Relaxed structures: MoSi2N4 on WTe2

In the stack, the two sheets are strained by up to about 3% to share a cell.

The stack (Mo13N52Si26Te18W9), relaxed in r2SCAN+rVV10:
118
Lattice="10.5255 0 0 -5.2628 9.1154 0 0 0 28.1606" pbc="T T F"
Te 0 2.026 6.985
Te 3.508 2.026 6.986
Te 7.017 2.026 6.986
Te -1.754 5.064 6.985
Te 1.754 5.064 6.985
Te 5.263 5.064 6.986
Te -3.508 8.103 6.985
Te 0 8.103 6.985
Te 3.509 8.103 6.985
W 0 0 8.798
W 3.509 0 8.798
W -1.754 3.037 8.799
W 1.753 3.039 8.799
W 5.262 3.038 8.799
W -3.507 6.077 8.798
W 0 6.077 8.797
W 3.508 6.078 8.798
W 1.754 9.114 8.797
Te 0 2.025 10.614
Te 3.505 2.026 10.612
Te 7.016 2.021 10.612
Te -1.751 5.063 10.612
Te 1.752 5.067 10.613
Te 5.263 5.066 10.609
Te -3.505 8.104 10.613
Te 0 8.102 10.614
Te 3.509 8.104 10.613
N 9.216 0.638 14.215
N 1.526 1.338 14.215
N 4.362 2.04 14.22
N 7.192 2.744 14.222
N -0.501 3.444 14.216
N 2.336 4.142 14.218
N 5.168 4.843 14.226
N -2.527 5.548 14.219
N 0.309 6.247 14.213
N 3.143 6.945 14.217
N 5.975 7.648 14.218
N -1.714 8.351 14.214
N 1.122 9.052 14.215
Si 4.764 0.403 14.701
Si 7.597 1.106 14.701
Si -0.095 1.807 14.698
Si 2.74 2.507 14.702
Si 5.573 3.208 14.707
Si -2.12 3.911 14.703
Si 0.715 4.611 14.7
Si 3.549 5.311 14.705
Si 6.381 6.013 14.705
Si -1.31 6.715 14.701
Si 1.525 7.415 14.7
Si 4.357 8.116 14.701
Si -3.334 8.818 14.7
N 4.763 0.403 16.439
N 7.597 1.105 16.44
N -0.095 1.806 16.438
N 2.74 2.507 16.44
N 5.573 3.208 16.443
N -2.119 3.911 16.441
N 0.715 4.611 16.439
N 3.548 5.312 16.442
N 6.382 6.014 16.442
N -1.309 6.715 16.439
N 1.525 7.415 16.439
N 4.358 8.117 16.439
N -3.333 8.818 16.439
Mo 0.31 0.17 17.68
Mo 3.144 0.871 17.681
Mo 5.978 1.572 17.682
Mo 8.812 2.274 17.681
Mo 1.12 2.975 17.68
Mo 3.953 3.676 17.682
Mo 6.787 4.377 17.682
Mo -0.904 5.078 17.681
Mo 1.929 5.779 17.682
Mo 4.763 6.481 17.682
Mo -2.929 7.182 17.681
Mo -0.095 7.883 17.681
Mo 2.739 8.584 17.681
N 4.763 0.403 18.923
N 7.597 1.105 18.923
N -0.095 1.806 18.923
N 2.738 2.507 18.923
N 5.572 3.208 18.924
N -2.119 3.91 18.924
N 0.715 4.61 18.923
N 3.549 5.312 18.923
N 6.383 6.013 18.923
N -1.309 6.715 18.923
N 1.524 7.415 18.923
N 4.358 8.117 18.923
N -3.333 8.818 18.923
Si 4.763 0.404 20.661
Si 7.597 1.105 20.662
Si -0.095 1.806 20.662
Si 2.739 2.508 20.662
Si 5.572 3.208 20.661
Si -2.119 3.909 20.662
Si 0.715 4.611 20.662
Si 3.549 5.312 20.661
Si 6.383 6.013 20.662
Si -1.309 6.715 20.661
Si 1.525 7.415 20.661
Si 4.359 8.117 20.662
Si -3.333 8.818 20.662
N 9.216 0.637 21.149
N 1.525 1.339 21.149
N 4.358 2.04 21.148
N 7.192 2.741 21.149
N -0.5 3.442 21.149
N 2.334 4.144 21.148
N 5.168 4.844 21.148
N -2.524 5.546 21.148
N 0.31 6.247 21.148
N 3.144 6.948 21.148
N 5.978 7.649 21.148
N -1.714 8.35 21.148
N 1.12 9.051 21.148
